Relaxed surfaces of Y2N (R-3m)

Miller indices refer to the conventional cell with roughly a = 3.5 Å, c = 17.7 Å. A slab's termination, or an adsorbate's site, needn't be the most stable one. Unless it was free, the lattice is the bulk crystal's, which may come from another functional.

A (0001) slab (2 N and 4 Y atoms), relaxed in RPBE:
6
Lattice="3.4925 0 0 -1.7463 3.0246 0 0 0 23.8432" pbc="T T F"
Y 0 0 7.544
N 0 2.016 8.968
Y 1.746 1.008 10.266
Y 0 2.016 13.577
N 1.746 1.008 14.875
Y 0 0 16.299

A (0001) slab with N added as an adsorbate (7 N and 12 Y atoms), relaxed in RPBE with the first 9 atoms held:
19
Lattice="0 6.0493 0 -5.2388 3.0246 0 0 0 23.8432" pbc="T T F"
Y 0 0 6.294
Y -1.746 3.025 6.294
Y -3.493 6.049 6.294
N -3.493 2.016 7.718
N 0 2.016 7.718
N -1.746 5.041 7.718
Y -1.746 1.008 9.016
Y -3.493 4.033 9.016
Y 0 4.033 9.016
Y -1.73 5.032 12.286
Y -3.475 2.007 12.391
Y -5.222 5.031 12.391
N -3.435 4.047 13.545
N -0.024 4.047 13.545
N -1.73 7.001 13.545
Y -1.729 3.108 15.155
Y -3.396 5.993 15.153
Y -0.064 5.992 15.155
N -1.733 5.033 16.099

A (0001) slab with H added as an adsorbate (1 H, 6 N and 12 Y atoms), relaxed in RPBE with the first 9 atoms held:
19
Lattice="0 6.0493 0 -5.2388 3.0246 0 0 0 23.8432" pbc="T T F"
Y 0 0 6.294
Y -1.746 3.025 6.294
Y -3.493 6.049 6.294
N -3.493 2.016 7.718
N 0 2.016 7.718
N -1.746 5.041 7.718
Y -1.746 1.008 9.016
Y -3.493 4.033 9.016
Y 0 4.033 9.016
Y -3.493 2.016 12.294
Y 0 2.016 12.335
Y -1.746 5.041 12.335
N -1.773 1.023 13.637
N -3.493 4.002 13.637
N -5.212 7.073 13.637
Y -5.198 3.001 15.039
Y -1.787 3.001 15.039
Y -3.493 6.096 15.039
H -3.493 2.016 16.064

A (0001) slab with H added as an adsorbate (1 H, 6 N and 12 Y atoms), relaxed in RPBE with the first 9 atoms held:
19
Lattice="0 6.0493 0 -5.2388 3.0246 0 0 0 23.8432" pbc="T T F"
Y 0 0 6.294
Y -1.746 3.025 6.294
Y -3.493 6.049 6.294
N -3.493 2.016 7.718
N 0 2.016 7.718
N -1.746 5.041 7.718
Y -1.746 1.008 9.016
Y -3.493 4.033 9.016
Y 0 4.033 9.016
Y -3.509 2.026 12.342
Y -1.746 5.022 12.342
Y -5.222 5.051 12.342
N -1.746 1.008 13.584
N -3.493 4.033 13.613
N 0 4.033 13.613
Y -0.062 0.036 15.073
Y -1.746 2.953 15.073
Y -3.43 6.085 15.073
H -1.746 1.008 16.279

A (0001) slab with OH added as an adsorbate (1 H, 6 N, 1 O and 12 Y atoms), relaxed in RPBE with the first 9 atoms held:
20
Lattice="0 6.0493 0 -5.2388 3.0246 0 0 0 23.8432" pbc="T T F"
Y 0 0 6.294
Y -1.746 3.025 6.294
Y -3.493 6.049 6.294
N -3.493 2.016 7.718
N 0 2.016 7.718
N -1.746 5.041 7.718
Y -1.746 1.008 9.016
Y -3.493 4.033 9.016
Y 0 4.033 9.016
Y -3.494 2.017 12.347
Y -0.001 2.017 12.347
Y -1.748 5.042 12.288
N -3.461 4.053 13.66
N -0.035 4.053 13.66
N -1.748 7.02 13.66
Y -1.748 3.088 15.045
Y -3.44 6.019 15.044
Y -0.056 6.019 15.044
O -1.748 5.042 16.38
H -1.748 5.043 17.35

A (0001) slab with OH added as an adsorbate (1 H, 6 N, 1 O and 12 Y atoms), relaxed in RPBE with the first 9 atoms held:
20
Lattice="0 6.0493 0 -5.2388 3.0246 0 0 0 23.8432" pbc="T T F"
Y 0 0 6.294
Y -1.746 3.025 6.294
Y -3.493 6.049 6.294
N -3.493 2.016 7.718
N 0 2.016 7.718
N -1.746 5.041 7.718
Y -1.746 1.008 9.016
Y -3.493 4.033 9.016
Y 0 4.033 9.016
Y -3.507 2.025 12.339
Y -5.224 5.049 12.339
Y -1.746 5.024 12.339
N -1.746 1.008 13.594
N -3.492 4.033 13.625
N 0 4.033 13.625
Y -0.048 0.028 15.065
Y -1.746 2.969 15.065
Y -3.444 6.077 15.065
O -1.746 1.008 16.425
H -1.746 1.008 17.395

A (0001) slab (2 N and 4 Y atoms), relaxed in r2SCAN+rVV10:
6
Lattice="3.5087 0 0 -1.7544 3.0386 0 0 0 23.8406" pbc="T T F"
Y 0 0 7.602
N 0 2.026 9.058
Y 1.754 1.013 10.291
Y 0 2.026 13.55
N 1.754 1.013 14.783
Y 0 0 16.239

A (0001) slab (2 N and 4 Y atoms), relaxed in r2SCAN+rVV10:
6
Lattice="3.5087 0 0 -1.7544 3.0386 0 0 0 23.8406" pbc="T T F"
Y 0 0 7.669
N 0 2.026 8.963
Y 1.754 1.013 10.309
Y 0 2.026 13.532
N 1.754 1.013 14.878
Y 0 0 16.172

A (1 0 -1 10) slab (14 N and 28 Y atoms), relaxed in r2SCAN+rVV10:
42
Lattice="3.5087 0 0 0 23.4374 0 0 0 28.7948" pbc="T T F"
Y 1.754 1.399 7.998
N 0 23.345 8.726
Y 1.754 21.881 9.233
Y 0 4.061 9.26
N 1.754 2.57 10.021
Y 1.754 6.774 10.643
Y 0 1.07 10.81
Y 1.754 18.585 10.893
N 0 5.282 11.383
N 0 16.984 11.469
Y 1.754 15.514 11.827
Y 0 9.49 12.027
Y 1.754 3.772 12.113
Y 0 21.066 12.424
N 1.754 7.959 12.741
N 1.754 19.523 13.058
Y 0 6.443 13.47
Y 1.754 12.163 13.557
Y 0 17.993 13.676
Y 1.754 0.204 13.967
N 0 10.61 14.159
N 0 22.12 14.636
Y 1.754 9.088 14.828
Y 0 14.737 15.119
Y 1.754 20.566 15.237
Y 0 2.849 15.324
N 1.754 13.207 15.736
N 1.754 1.333 16.053
Y 0 11.664 16.371
Y 1.754 5.52 16.681
Y 0 23.239 16.768
Y 1.754 17.216 16.968
N 0 15.745 17.326
N 0 4.01 17.412
Y 1.754 14.145 17.901
Y 0 8.223 17.985
Y 1.754 2.518 18.152
N 1.754 6.723 18.774
Y 0 5.231 19.534
Y 1.754 10.849 19.562
N 0 9.384 20.069
Y 1.754 7.894 20.797

A (10-17) slab (12 N and 24 Y atoms), relaxed in r2SCAN+rVV10:
36
Lattice="3.5087 0 0 0 18.4398 0 0 0 27.695" pbc="T T F"
Y 1.754 1.528 7.848
N 0 18.36 8.285
Y 1.754 16.85 8.566
Y 0 3.952 9.557
Y 1.754 13.193 9.668
N 1.754 2.33 10.039
N 0 11.519 10.024
Y 1.754 10.005 10.247
Y 0 0.71 10.553
Y 1.754 6.372 11.463
Y 0 15.455 11.578
N 0 4.759 11.853
N 1.754 13.834 11.922
Y 1.754 3.129 12.299
Y 0 12.218 12.315
Y 0 8.706 13.424
Y 1.754 17.765 13.541
N 1.754 7.081 13.765
N 0 16.159 13.93
Y 0 5.475 14.154
Y 1.754 14.534 14.271
Y 0 1.671 15.396
Y 1.754 11.022 15.38
N 1.754 0.041 15.842
N 0 9.407 15.773
Y 1.754 7.786 16.117
Y 0 16.868 16.232
Y 1.754 4.091 17.142
Y 0 13.235 17.448
N 0 2.47 17.656
N 1.754 11.721 17.671
Y 0 10.047 18.027
Y 1.754 0.849 18.138
Y 0 6.39 19.129
N 1.754 4.88 19.41
Y 0 3.272 19.847

A (10-14) slab (10 N and 20 Y atoms), relaxed in r2SCAN+rVV10:
30
Lattice="3.5087 0 0 0 14.304 0 0 0 25.4862" pbc="T T F"
Y 0 3.576 7.702
Y 0 10.728 7.702
N 1.754 5.114 7.84
N 1.754 12.266 7.84
Y 0 6.803 7.898
Y 0 13.955 7.898
Y 1.754 5.194 10.234
N 0 6.883 10.236
Y 1.754 12.346 10.234
N 0 14.035 10.236
Y 1.754 1.393 10.288
Y 1.754 8.545 10.288
Y 0 6.957 12.649
Y 0 14.109 12.649
N 1.754 1.455 12.743
N 1.754 8.607 12.743
Y 0 3.104 12.837
Y 0 10.256 12.837
Y 1.754 1.517 15.198
Y 1.754 8.669 15.198
N 0 3.178 15.251
Y 1.754 4.867 15.252
N 0 10.33 15.251
Y 1.754 12.019 15.252
Y 0 3.259 17.588
N 1.754 4.947 17.646
Y 0 10.411 17.588
N 1.754 12.099 17.646
Y 0 6.485 17.785
Y 0 13.637 17.785
